Relaxed structures from a DFT study of an adlayer of atomic H on Si-terminated tetragonal MoSi2(112)

They can include metastable forms and reference structures, such as a clean host or a free molecule. Learned potentials proposed many of the starting structures, and made any amorphous part.

A slab (H21Mo24Si60), relaxed in rev-vdW-DF2 with the first 48 atoms held:
105
Lattice="12.8556 0 0 -3.222 9.6417 0 0 0 22.5" pbc="T T F"
Si 3.178 3.18 6
Si 9.606 3.18 6
Si -0.039 6.394 6
Si 6.389 6.394 6
Si 3.172 9.608 6
Si 9.6 9.608 6
Si 5.609 2.397 6.673
Si 12.036 2.397 6.673
Si 2.392 5.611 6.673
Si 8.82 5.611 6.673
Si -0.825 8.825 6.673
Si 5.603 8.825 6.673
Mo 1.581 1.583 7.321
Mo 8.009 1.583 7.321
Mo 4.793 4.797 7.321
Mo 11.22 4.797 7.321
Mo 1.576 8.011 7.321
Mo 8.004 8.011 7.321
Si 3.982 0.769 7.968
Si 10.41 0.769 7.968
Si 0.765 3.983 7.968
Si 7.193 3.983 7.968
Si 3.977 7.197 7.968
Si 10.404 7.197 7.968
Si 3.196 3.199 8.641
Si 9.624 3.199 8.641
Si -0.02 6.413 8.641
Si 6.407 6.413 8.641
Si 3.191 9.627 8.641
Si 9.619 9.627 8.641
Mo 5.597 2.385 9.289
Mo 12.024 2.385 9.289
Mo 2.38 5.599 9.289
Mo 8.808 5.599 9.289
Mo -0.836 8.813 9.289
Mo 5.591 8.813 9.289
Si 1.57 1.571 9.937
Si 7.997 1.571 9.937
Si 4.781 4.785 9.937
Si 11.209 4.785 9.937
Si 1.564 7.999 9.937
Si 7.992 7.999 9.937
Si 4 0.787 10.609
Si 10.428 0.787 10.609
Si 0.784 4.001 10.609
Si 7.212 4.001 10.609
Si 3.995 7.215 10.609
Si 10.423 7.215 10.609
Mo 3.2 3.198 11.333
Mo 9.632 3.171 11.306
Mo -0.015 6.406 11.336
Mo 6.387 6.418 11.323
Mo 9.587 9.636 11.345
Mo 3.201 9.604 11.353
Si -0.787 2.376 11.897
Si 8.815 5.583 11.858
Si 5.596 8.809 11.883
Si 5.573 2.39 12.022
Si 2.374 5.582 11.967
Si -0.872 8.822 12.023
Si 1.616 1.603 12.533
Si 8.058 1.622 12.528
Si 8.001 7.997 12.498
Si 4.847 4.777 12.572
Si 11.225 4.821 12.608
Si 1.537 8.034 12.589
Mo 10.334 7.148 13.131
Mo 3.995 0.766 13.208
Mo 0.741 3.973 13.189
Mo 7.277 4.033 13.215
Mo 10.424 0.754 13.3
Mo 4.044 7.264 13.339
Si 6.518 0.133 13.843
Si 9.602 3.188 13.838
Si 6.391 6.309 13.845
Si 3.122 3.298 13.854
Si -0.195 6.559 13.881
Si 9.641 9.484 13.855
H 2.368 7.377 13.972
Si 11.822 2.815 14.527
Si 9.058 5.517 14.512
H 4.988 0.279 14.628
H 3.538 1.914 14.644
H 1.503 3.25 14.642
H 0.551 5.287 14.582
Si 5.639 8.872 14.562
H 11.396 0.055 14.665
H 9.962 8.032 14.698
H 0.804 0.727 14.779
H 9.64 1.008 14.842
H 6.749 3.938 14.927
H 7.139 7.181 14.882
Si 6.913 2.229 15.07
Si 3.77 5.308 15.064
H 4.003 7.136 15.079
Si 0.22 8.62 15.053
H 8.087 2.069 15.997
H 5.706 2.22 15.965
H 11.872 2.539 16.009
H 4.943 5.039 15.964
H 2.584 5.463 15.976
H 8.906 5.501 16.013
H 1.354 8.299 16.002
H -0.942 8.876 15.97
H 5.696 8.758 16.057

A slab (H21Mo24Si60), relaxed in rev-vdW-DF2 with the first 48 atoms held:
105
Lattice="12.8556 0 0 -3.222 9.6417 0 0 0 22.5" pbc="T T F"
Si 3.178 3.18 6
Si 9.606 3.18 6
Si -0.039 6.394 6
Si 6.389 6.394 6
Si 3.172 9.608 6
Si 9.6 9.608 6
Si 5.609 2.397 6.673
Si 12.036 2.397 6.673
Si 2.392 5.611 6.673
Si 8.82 5.611 6.673
Si -0.825 8.825 6.673
Si 5.603 8.825 6.673
Mo 1.581 1.583 7.321
Mo 8.009 1.583 7.321
Mo 4.793 4.797 7.321
Mo 11.22 4.797 7.321
Mo 1.576 8.011 7.321
Mo 8.004 8.011 7.321
Si 3.982 0.769 7.968
Si 10.41 0.769 7.968
Si 0.765 3.983 7.968
Si 7.193 3.983 7.968
Si 3.977 7.197 7.968
Si 10.404 7.197 7.968
Si 3.196 3.199 8.641
Si 9.624 3.199 8.641
Si -0.02 6.413 8.641
Si 6.407 6.413 8.641
Si 3.191 9.627 8.641
Si 9.619 9.627 8.641
Mo 5.597 2.385 9.289
Mo 12.024 2.385 9.289
Mo 2.38 5.599 9.289
Mo 8.808 5.599 9.289
Mo -0.836 8.813 9.289
Mo 5.591 8.813 9.289
Si 1.57 1.571 9.937
Si 7.997 1.571 9.937
Si 4.781 4.785 9.937
Si 11.209 4.785 9.937
Si 1.564 7.999 9.937
Si 7.992 7.999 9.937
Si 4 0.787 10.609
Si 10.428 0.787 10.609
Si 0.784 4.001 10.609
Si 7.212 4.001 10.609
Si 3.995 7.215 10.609
Si 10.423 7.215 10.609
Mo -0.04 6.403 11.246
Mo 3.201 3.199 11.338
Mo 6.391 6.414 11.306
Mo 9.602 9.617 11.346
Mo 9.648 3.193 11.364
Mo 3.186 9.591 11.363
Si -0.791 2.393 11.869
Si 2.364 5.598 11.939
Si 8.833 5.582 11.883
Si -0.861 8.797 11.919
Si 5.572 8.806 11.882
Si 5.564 2.389 12.039
Si 1.606 1.591 12.525
Si 8.015 1.589 12.498
Si 4.863 4.81 12.601
Si -1.56 4.897 12.564
Si 1.51 7.985 12.584
Si 8.001 7.981 12.558
Mo 3.955 0.73 13.186
Mo 0.77 3.974 13.172
Mo 7.276 4.014 13.227
Mo 10.436 0.791 13.286
Mo 10.371 7.204 13.25
Mo 4 7.257 13.34
Si 6.448 6.42 13.839
Si 6.476 0.061 13.882
Si 9.525 3.136 13.869
Si 3.15 3.261 13.858
Si 9.612 9.484 13.873
H 2.33 7.381 14.008
H 1.092 5.443 14.253
Si -0.394 6.114 14.443
Si -0.822 2.636 14.502
Si -0.436 8.476 14.499
Si 5.838 8.693 14.538
H 4.905 0.058 14.596
H 3.468 1.844 14.645
Si 8.71 5.818 14.553
H 11.298 0.03 14.684
H 9.601 1.522 14.691
H 1.513 3.298 14.655
H 0.709 0.775 14.832
H 10.608 3.743 14.883
H 6.663 3.895 14.905
H 10.063 7.128 14.968
Si 6.853 2.179 15.063
Si 3.788 5.288 15.072
H 4.008 7.119 15.086
H -0.71 5.669 15.848
H 5.618 2.199 15.919
H 7.986 2.026 16.042
H 12.013 2.352 15.981
H 4.979 5.056 15.957
H 2.609 5.421 15.998
H 8.673 5.64 16.046
H -0.7 8.705 15.971
H 5.786 8.73 16.04

A slab (H24Mo24Si60), relaxed in rev-vdW-DF2 with the first 48 atoms held:
108
Lattice="12.8556 0 0 -3.222 9.6417 0 0 0 22.5" pbc="T T F"
Si 3.178 3.18 6
Si 9.606 3.18 6
Si -0.039 6.394 6
Si 6.389 6.394 6
Si 3.172 9.608 6
Si 9.6 9.608 6
Si 5.609 2.397 6.673
Si 12.036 2.397 6.673
Si 2.392 5.611 6.673
Si 8.82 5.611 6.673
Si -0.825 8.825 6.673
Si 5.603 8.825 6.673
Mo 1.581 1.583 7.321
Mo 8.009 1.583 7.321
Mo 4.793 4.797 7.321
Mo 11.22 4.797 7.321
Mo 1.576 8.011 7.321
Mo 8.004 8.011 7.321
Si 3.982 0.769 7.968
Si 10.41 0.769 7.968
Si 0.765 3.983 7.968
Si 7.193 3.983 7.968
Si 3.977 7.197 7.968
Si 10.404 7.197 7.968
Si 3.196 3.199 8.641
Si 9.624 3.199 8.641
Si -0.02 6.413 8.641
Si 6.407 6.413 8.641
Si 3.191 9.627 8.641
Si 9.619 9.627 8.641
Mo 5.597 2.385 9.289
Mo 12.024 2.385 9.289
Mo 2.38 5.599 9.289
Mo 8.808 5.599 9.289
Mo -0.836 8.813 9.289
Mo 5.591 8.813 9.289
Si 1.57 1.571 9.937
Si 7.997 1.571 9.937
Si 4.781 4.785 9.937
Si 11.209 4.785 9.937
Si 1.564 7.999 9.937
Si 7.992 7.999 9.937
Si 4 0.787 10.609
Si 10.428 0.787 10.609
Si 0.784 4.001 10.609
Si 7.212 4.001 10.609
Si 3.995 7.215 10.609
Si 10.423 7.215 10.609
Mo 3.192 3.183 11.284
Mo -0.017 6.431 11.331
Mo 6.403 6.399 11.337
Mo 3.175 9.614 11.269
Mo 12.825 0.001 11.363
Mo 9.628 3.165 11.362
Si -0.797 2.403 11.936
Si 5.586 2.389 11.92
Si 5.603 8.781 11.886
Si 2.364 5.591 12.028
Si 8.783 5.574 12.095
Si -0.829 8.822 12.108
Si 1.658 1.617 12.542
Si -1.582 4.782 12.482
Si 1.668 8.02 12.526
Si 8.017 7.975 12.501
Si 7.942 1.512 12.581
Si 4.783 4.779 12.557
Mo 7.148 3.933 13.199
Mo 0.778 3.992 13.159
Mo 4.032 7.218 13.189
Mo 10.422 7.185 13.198
Mo 10.402 0.769 13.258
Mo 4.049 0.863 13.283
H 11.645 1.999 13.629
Si 9.456 3.143 13.811
Si 3.144 3.29 13.818
Si -0.189 6.347 13.821
Si 9.48 9.455 13.834
Si 3.126 9.596 13.805
Si 6.312 6.412 13.874
Si 5.313 9.124 14.497
H 6.601 4.943 14.615
H 11.239 0.033 14.704
H 9.799 1.759 14.71
H 8.079 3.475 14.693
H 0.414 5.029 14.668
H 10.05 8.144 14.738
H 0.606 0.855 14.82
Si 5.809 2.408 14.804
H 10.316 4.051 14.818
H 7.253 7.149 14.803
H 0.757 7.303 14.762
H 3.498 7.136 14.89
H 3.452 1.066 14.961
Si 3.619 5.387 15.007
Si 0.595 2.587 15.187
Si 10.116 5.759 15.188
Si 0.514 8.967 15.197
H 6.699 1.621 15.755
H 4.936 3.041 15.851
H 2.421 5.441 15.919
H -0.763 8.721 15.941
H -0.643 2.464 16.048
H 4.779 5.257 15.953
H 8.844 5.595 15.981
H 5.394 9.008 15.996
H 1.714 2.292 16.159
H -1.67 5.501 16.226
H 1.607 8.841 16.226

A slab (H24Mo24Si60), relaxed in rev-vdW-DF2 with the first 48 atoms held:
108
Lattice="12.8556 0 0 -3.222 9.6417 0 0 0 22.5" pbc="T T F"
Si 3.178 3.18 6
Si 9.606 3.18 6
Si -0.039 6.394 6
Si 6.389 6.394 6
Si 3.172 9.608 6
Si 9.6 9.608 6
Si 5.609 2.397 6.673
Si 12.036 2.397 6.673
Si 2.392 5.611 6.673
Si 8.82 5.611 6.673
Si -0.825 8.825 6.673
Si 5.603 8.825 6.673
Mo 1.581 1.583 7.321
Mo 8.009 1.583 7.321
Mo 4.793 4.797 7.321
Mo 11.22 4.797 7.321
Mo 1.576 8.011 7.321
Mo 8.004 8.011 7.321
Si 3.982 0.769 7.968
Si 10.41 0.769 7.968
Si 0.765 3.983 7.968
Si 7.193 3.983 7.968
Si 3.977 7.197 7.968
Si 10.404 7.197 7.968
Si 3.196 3.199 8.641
Si 9.624 3.199 8.641
Si -0.02 6.413 8.641
Si 6.407 6.413 8.641
Si 3.191 9.627 8.641
Si 9.619 9.627 8.641
Mo 5.597 2.385 9.289
Mo 12.024 2.385 9.289
Mo 2.38 5.599 9.289
Mo 8.808 5.599 9.289
Mo -0.836 8.813 9.289
Mo 5.591 8.813 9.289
Si 1.57 1.571 9.937
Si 7.997 1.571 9.937
Si 4.781 4.785 9.937
Si 11.209 4.785 9.937
Si 1.564 7.999 9.937
Si 7.992 7.999 9.937
Si 4 0.787 10.609
Si 10.428 0.787 10.609
Si 0.784 4.001 10.609
Si 7.212 4.001 10.609
Si 3.995 7.215 10.609
Si 10.423 7.215 10.609
Mo 6.403 6.394 11.235
Mo 3.165 9.601 11.233
Mo 3.184 3.182 11.254
Mo -0.037 6.405 11.265
Mo 9.611 9.622 11.267
Mo 9.617 3.189 11.365
Si 12.029 2.379 11.927
Si 2.354 5.585 11.935
Si 8.779 5.6 11.937
Si 5.58 8.745 11.921
Si -0.858 8.802 11.949
Si 5.561 2.37 11.99
Si 8.024 8.068 12.447
Si 1.661 1.609 12.49
Si 4.85 4.827 12.492
Si -1.596 4.853 12.537
Si 1.654 8.037 12.534
Si 7.918 1.533 12.649
Mo 0.765 4.016 13.242
Mo 7.208 4.007 13.249
Mo 4.01 7.161 13.222
Mo 3.998 0.819 13.284
Mo 10.444 0.768 13.256
Mo 10.383 7.247 13.259
Si 9.477 3.188 13.87
Si 2.818 9.317 14.334
Si 2.777 2.806 14.371
Si -0.441 5.994 14.375
Si 5.941 6.008 14.413
Si 5.181 9.199 14.412
Si 9.244 9.217 14.414
Si -0.48 2.159 14.491
Si 2.585 5.407 14.506
Si 8.504 5.901 14.533
Si -0.609 8.613 14.535
H 3.72 4.189 14.634
H 7.183 9.349 14.635
H 0.642 0.921 14.702
H 9.822 1.733 14.673
H 7.263 7.051 14.698
H 0.548 7.363 14.685
Si 5.717 2.398 14.797
H 10.393 3.932 14.838
H 7.07 3.558 14.944
H 0.437 3.767 14.926
H 10.156 6.794 14.92
H 3.618 7.073 14.91
H 3.646 0.536 14.964
H 6.549 1.552 15.736
H 2.502 2.634 15.843
H 4.945 3.159 15.841
H 2.571 8.977 15.786
H 5.793 5.714 15.886
H -0.695 5.813 15.851
H 5.359 9.103 15.911
H 9.049 9.088 15.908
H 12.033 2.22 15.954
H 2.368 5.504 15.994
H 8.587 5.683 16.019
H -0.838 8.671 16.025

A slab (H24Mo24Si60), relaxed in rev-vdW-DF2 with the first 48 atoms held:
108
Lattice="12.8556 0 0 -3.222 9.6417 0 0 0 22.5" pbc="T T F"
Si 3.178 3.18 6
Si 9.606 3.18 6
Si -0.039 6.394 6
Si 6.389 6.394 6
Si 3.172 9.608 6
Si 9.6 9.608 6
Si 5.609 2.397 6.673
Si 12.036 2.397 6.673
Si 2.392 5.611 6.673
Si 8.82 5.611 6.673
Si -0.825 8.825 6.673
Si 5.603 8.825 6.673
Mo 1.581 1.583 7.321
Mo 8.009 1.583 7.321
Mo 4.793 4.797 7.321
Mo 11.22 4.797 7.321
Mo 1.576 8.011 7.321
Mo 8.004 8.011 7.321
Si 3.982 0.769 7.968
Si 10.41 0.769 7.968
Si 0.765 3.983 7.968
Si 7.193 3.983 7.968
Si 3.977 7.197 7.968
Si 10.404 7.197 7.968
Si 3.196 3.199 8.641
Si 9.624 3.199 8.641
Si -0.02 6.413 8.641
Si 6.407 6.413 8.641
Si 3.191 9.627 8.641
Si 9.619 9.627 8.641
Mo 5.597 2.385 9.289
Mo 12.024 2.385 9.289
Mo 2.38 5.599 9.289
Mo 8.808 5.599 9.289
Mo -0.836 8.813 9.289
Mo 5.591 8.813 9.289
Si 1.57 1.571 9.937
Si 7.997 1.571 9.937
Si 4.781 4.785 9.937
Si 11.209 4.785 9.937
Si 1.564 7.999 9.937
Si 7.992 7.999 9.937
Si 4 0.787 10.609
Si 10.428 0.787 10.609
Si 0.784 4.001 10.609
Si 7.212 4.001 10.609
Si 3.995 7.215 10.609
Si 10.423 7.215 10.609
Mo 3.197 3.18 11.278
Mo -0.011 6.437 11.316
Mo 6.385 6.409 11.319
Mo 3.176 9.591 11.29
Mo 12.825 0.004 11.363
Mo 9.63 3.173 11.366
Si 5.583 2.383 11.919
Si 2.377 5.561 11.946
Si 5.605 8.786 11.891
Si -0.792 2.421 11.955
Si -0.866 8.837 12.049
Si 8.788 5.573 12.066
Si -1.554 4.822 12.542
Si 4.789 4.774 12.547
Si 7.998 7.972 12.523
Si 7.955 1.53 12.589
Si 1.664 1.631 12.561
Si 1.581 8.061 12.565
Mo 0.796 4.013 13.148
Mo 7.142 3.944 13.187
Mo 10.409 7.188 13.179
Mo 4.073 0.849 13.284
Mo 10.411 0.773 13.255
Mo 4.038 7.193 13.261
H 11.647 2.009 13.641
Si 9.435 3.138 13.821
Si 3.144 3.264 13.826
Si -0.096 6.558 13.832
Si 9.491 9.46 13.838
Si 3.193 9.635 13.81
Si 6.391 6.27 13.86
H 2.367 7.177 13.867
Si 5.373 9.09 14.502
H 0.563 5.238 14.587
H 11.252 0.048 14.705
H 9.765 1.747 14.712
H 6.201 3.854 14.732
H 8.219 3.93 14.653
H 10.031 8.127 14.735
H 0.617 0.868 14.809
H 10.373 4.028 14.796
H 7.186 7.104 14.847
Si 5.659 2.28 14.928
H 3.487 0.719 14.962
Si 3.725 5.334 15.015
H 4.042 7.211 15.009
Si 0.438 8.595 15.069
Si 0.604 2.628 15.193
Si 10.241 5.748 15.174
H 6.796 1.701 15.742
H 4.895 5.13 15.937
H 2.544 5.495 15.931
H 1.646 8.388 15.945
H -0.637 2.478 16.048
H 9.02 5.608 16.049
H -0.724 8.65 16.025
H 5.479 8.978 15.999
H 4.827 2.788 16.075
H -1.475 5.487 16.133
H 1.72 2.293 16.157

A slab (H24Mo24Si60), relaxed in rev-vdW-DF2 with the first 48 atoms held:
108
Lattice="12.8556 0 0 -3.222 9.6417 0 0 0 22.5" pbc="T T F"
Si 3.178 3.18 6
Si 9.606 3.18 6
Si -0.039 6.394 6
Si 6.389 6.394 6
Si 3.172 9.608 6
Si 9.6 9.608 6
Si 5.609 2.397 6.673
Si 12.036 2.397 6.673
Si 2.392 5.611 6.673
Si 8.82 5.611 6.673
Si -0.825 8.825 6.673
Si 5.603 8.825 6.673
Mo 1.581 1.583 7.321
Mo 8.009 1.583 7.321
Mo 4.793 4.797 7.321
Mo 11.22 4.797 7.321
Mo 1.576 8.011 7.321
Mo 8.004 8.011 7.321
Si 3.982 0.769 7.968
Si 10.41 0.769 7.968
Si 0.765 3.983 7.968
Si 7.193 3.983 7.968
Si 3.977 7.197 7.968
Si 10.404 7.197 7.968
Si 3.196 3.199 8.641
Si 9.624 3.199 8.641
Si -0.02 6.413 8.641
Si 6.407 6.413 8.641
Si 3.191 9.627 8.641
Si 9.619 9.627 8.641
Mo 5.597 2.385 9.289
Mo 12.024 2.385 9.289
Mo 2.38 5.599 9.289
Mo 8.808 5.599 9.289
Mo -0.836 8.813 9.289
Mo 5.591 8.813 9.289
Si 1.57 1.571 9.937
Si 7.997 1.571 9.937
Si 4.781 4.785 9.937
Si 11.209 4.785 9.937
Si 1.564 7.999 9.937
Si 7.992 7.999 9.937
Si 4 0.787 10.609
Si 10.428 0.787 10.609
Si 0.784 4.001 10.609
Si 7.212 4.001 10.609
Si 3.995 7.215 10.609
Si 10.423 7.215 10.609
Mo 3.195 3.172 11.287
Mo -0.018 6.429 11.326
Mo 6.4 6.404 11.319
Mo 3.187 9.623 11.307
Mo 9.626 3.172 11.355
Mo 9.592 9.622 11.351
Si -0.785 2.395 11.911
Si 5.586 2.387 11.922
Si 5.617 8.786 11.882
Si 2.356 5.565 12.026
Si 8.783 5.587 12.077
Si -0.842 8.816 12.101
Si 7.975 1.576 12.503
Si -1.591 4.778 12.486
Si 4.793 4.782 12.532
Si 1.643 7.971 12.476
Si 1.636 1.602 12.569
Si 8.036 7.988 12.56
Mo 0.782 3.964 13.149
Mo 7.141 3.944 13.194
Mo 4.051 7.219 13.189
Mo 10.425 7.184 13.196
Mo 10.393 0.754 13.252
Mo 4.082 0.859 13.309
H 11.624 2.029 13.575
Si 9.445 3.099 13.823
Si 3.128 3.297 13.82
Si -0.199 6.295 13.828
Si 3.099 9.445 13.801
Si 0.01 0.015 13.892
Si 6.378 6.276 13.866
Si 5.531 8.864 14.509
H 7.547 0.519 14.594
H 11.282 0.037 14.65
H 9.773 1.707 14.726
H 8.214 3.82 14.665
H 6.212 3.965 14.736
H 0.399 5.004 14.682
H 0.777 7.293 14.746
H 10.06 8.243 14.695
H 10.363 4.032 14.774
H 3.384 0.993 14.943
Si 5.645 2.362 14.883
H 3.454 7.091 14.865
H 7.232 7.064 14.858
Si 0.607 2.168 15.037
Si 3.642 5.363 15.017
Si 10.168 5.764 15.204
Si 0.529 8.911 15.208
H 6.707 1.754 15.769
H -0.606 2.247 15.937
H 4.827 5.261 15.937
H 2.46 5.422 15.949
H -0.758 8.662 15.927
H 1.745 1.896 15.988
H 4.796 2.922 15.996
H 8.914 5.585 16.025
H 5.537 8.768 16.011
H -1.596 5.484 16.213
H 1.601 8.824 16.265

A slab (H29Mo24Si60), relaxed in rev-vdW-DF2 with the first 48 atoms held:
113
Lattice="12.8556 0 0 -3.222 9.6417 0 0 0 22.5" pbc="T T F"
Si 3.178 3.18 6
Si 9.606 3.18 6
Si -0.039 6.394 6
Si 6.389 6.394 6
Si 3.172 9.608 6
Si 9.6 9.608 6
Si 5.609 2.397 6.673
Si 12.036 2.397 6.673
Si 2.392 5.611 6.673
Si 8.82 5.611 6.673
Si -0.825 8.825 6.673
Si 5.603 8.825 6.673
Mo 1.581 1.583 7.321
Mo 8.009 1.583 7.321
Mo 4.793 4.797 7.321
Mo 11.22 4.797 7.321
Mo 1.576 8.011 7.321
Mo 8.004 8.011 7.321
Si 3.982 0.769 7.968
Si 10.41 0.769 7.968
Si 0.765 3.983 7.968
Si 7.193 3.983 7.968
Si 3.977 7.197 7.968
Si 10.404 7.197 7.968
Si 3.196 3.199 8.641
Si 9.624 3.199 8.641
Si -0.02 6.413 8.641
Si 6.407 6.413 8.641
Si 3.191 9.627 8.641
Si 9.619 9.627 8.641
Mo 5.597 2.385 9.289
Mo 12.024 2.385 9.289
Mo 2.38 5.599 9.289
Mo 8.808 5.599 9.289
Mo -0.836 8.813 9.289
Mo 5.591 8.813 9.289
Si 1.57 1.571 9.937
Si 7.997 1.571 9.937
Si 4.781 4.785 9.937
Si 11.209 4.785 9.937
Si 1.564 7.999 9.937
Si 7.992 7.999 9.937
Si 4 0.787 10.609
Si 10.428 0.787 10.609
Si 0.784 4.001 10.609
Si 7.212 4.001 10.609
Si 3.995 7.215 10.609
Si 10.423 7.215 10.609
Mo 3.177 3.183 11.326
Mo -0.046 6.399 11.306
Mo 6.443 6.401 11.343
Mo 3.172 9.637 11.296
Mo 9.595 9.607 11.303
Mo 9.613 3.18 11.357
Si 12.066 2.354 11.941
Si 5.595 8.786 11.856
Si 5.549 2.377 11.957
Si -0.851 8.809 11.96
Si 2.376 5.615 12.068
Si 8.799 5.605 12.063
Si 7.959 1.526 12.529
Si 1.591 1.557 12.54
Si -1.57 4.774 12.462
Si 4.786 4.872 12.521
Si 1.624 8.011 12.543
Si 8.073 8.009 12.522
Mo 3.949 0.731 13.207
Mo 10.342 0.766 13.247
Mo 0.79 3.978 13.209
Mo 4.057 7.303 13.171
Mo 7.166 3.949 13.255
Mo -2.351 7.25 13.347
H 11.634 1.94 13.583
Si 9.499 3.144 13.774
Si 3.228 3.188 13.777
Si -0.029 6.354 13.78
Si 3.071 9.587 13.839
Si 6.27 6.457 13.872
H 1.091 7.153 14.436
Si 9.182 9.205 14.394
H 2.021 4.017 14.53
Si 5.41 8.988 14.475
H 3.67 1.874 14.642
H 6.123 3.309 14.594
H 8.312 3.954 14.621
H 4.141 4.081 14.592
H 6.709 5.054 14.618
H 0.3 1.038 14.679
H 9.758 1.755 14.674
H 0.221 4.911 14.656
H 10.818 0.2 14.816
H 10.442 3.96 14.773
H 0.812 9.535 14.785
H 7.192 7.159 14.863
Si -0.767 8.843 14.855
H 10.151 7.338 15.088
Si 6.698 1.878 15.166
Si 0.263 2.561 15.225
Si 10.284 5.657 15.239
Si 3.535 6.62 15.636
H 1.718 0.173 15.718
H 7.975 2.015 15.947
H 2.422 5.635 15.868
H 9.025 8.977 15.884
H 11.817 2.536 15.978
H 9.022 5.437 16.021
H -0.15 8.042 15.979
H 5.482 8.942 15.98
H 5.624 1.937 16.215
H -1.454 5.441 16.221
H 1.317 2.423 16.289
H 4.703 6 16.377
H 3.16 7.787 16.519

A slab (H29Mo24Si60), relaxed in rev-vdW-DF2 with the first 48 atoms held:
113
Lattice="12.8556 0 0 -3.222 9.6417 0 0 0 22.5" pbc="T T F"
Si 3.178 3.18 6
Si 9.606 3.18 6
Si -0.039 6.394 6
Si 6.389 6.394 6
Si 3.172 9.608 6
Si 9.6 9.608 6
Si 5.609 2.397 6.673
Si 12.036 2.397 6.673
Si 2.392 5.611 6.673
Si 8.82 5.611 6.673
Si -0.825 8.825 6.673
Si 5.603 8.825 6.673
Mo 1.581 1.583 7.321
Mo 8.009 1.583 7.321
Mo 4.793 4.797 7.321
Mo 11.22 4.797 7.321
Mo 1.576 8.011 7.321
Mo 8.004 8.011 7.321
Si 3.982 0.769 7.968
Si 10.41 0.769 7.968
Si 0.765 3.983 7.968
Si 7.193 3.983 7.968
Si 3.977 7.197 7.968
Si 10.404 7.197 7.968
Si 3.196 3.199 8.641
Si 9.624 3.199 8.641
Si -0.02 6.413 8.641
Si 6.407 6.413 8.641
Si 3.191 9.627 8.641
Si 9.619 9.627 8.641
Mo 5.597 2.385 9.289
Mo 12.024 2.385 9.289
Mo 2.38 5.599 9.289
Mo 8.808 5.599 9.289
Mo -0.836 8.813 9.289
Mo 5.591 8.813 9.289
Si 1.57 1.571 9.937
Si 7.997 1.571 9.937
Si 4.781 4.785 9.937
Si 11.209 4.785 9.937
Si 1.564 7.999 9.937
Si 7.992 7.999 9.937
Si 4 0.787 10.609
Si 10.428 0.787 10.609
Si 0.784 4.001 10.609
Si 7.212 4.001 10.609
Si 3.995 7.215 10.609
Si 10.423 7.215 10.609
Mo 9.602 9.592 11.217
Mo 3.179 3.198 11.322
Mo 9.6 3.208 11.344
Mo -0.039 6.4 11.281
Mo 6.427 6.404 11.332
Mo 3.186 9.629 11.302
Si 5.559 2.371 11.948
Si 5.615 8.788 11.874
Si -0.86 8.852 11.939
Si 12.05 2.316 12.051
Si 2.35 5.61 12.076
Si 8.802 5.624 12.065
Si 7.985 1.553 12.549
Si -1.565 4.789 12.47
Si 4.821 4.834 12.458
Si 1.608 8.016 12.544
Si 8.098 8.047 12.502
Si 1.504 1.527 12.655
Mo 3.961 0.741 13.195
Mo 10.347 0.728 13.2
Mo 0.769 4 13.24
Mo 7.166 3.961 13.231
Mo 4.053 7.247 13.247
Mo -2.361 7.286 13.296
Si -0.068 6.428 13.736
Si 6.319 0.062 13.822
Si 3.173 3.139 13.755
Si 9.596 3.09 13.759
Si 6.344 6.497 13.851
H 0.716 0.982 14.171
H 1.112 7.326 14.225
Si 9.27 9.469 14.266
Si 5.372 9.062 14.524
H 3.773 1.917 14.639
H 10.339 1.911 14.637
H 6.054 3.418 14.552
H 1.861 3.602 14.632
H 8.35 3.811 14.58
H 6.824 5.114 14.593
H 0.468 5.176 14.614
H 10.434 4.086 14.707
H 3.971 4.173 14.735
H 7.14 9.451 14.696
H 7.258 7.216 14.825
H 0.791 9.528 14.77
H 3.347 7.462 14.941
Si -0.765 8.823 14.866
H 9.919 7.437 14.972
Si 6.673 1.992 15.139
Si 10.208 5.741 15.188
Si 3.759 5.863 15.288
H 1.731 0.145 15.749
Si 0.113 3.135 15.703
H 9.13 9.303 15.765
H 7.945 2.046 15.94
H 8.933 5.466 15.928
H 2.462 5.54 15.962
H -0.089 7.999 15.951
H 5.369 8.932 16.026
H 0.962 1.982 16.147
H 11.565 2.736 16.052
H 5.59 2.066 16.181
H -1.562 5.599 16.213
H 4.799 5.843 16.375
H 0.451 4.206 16.703
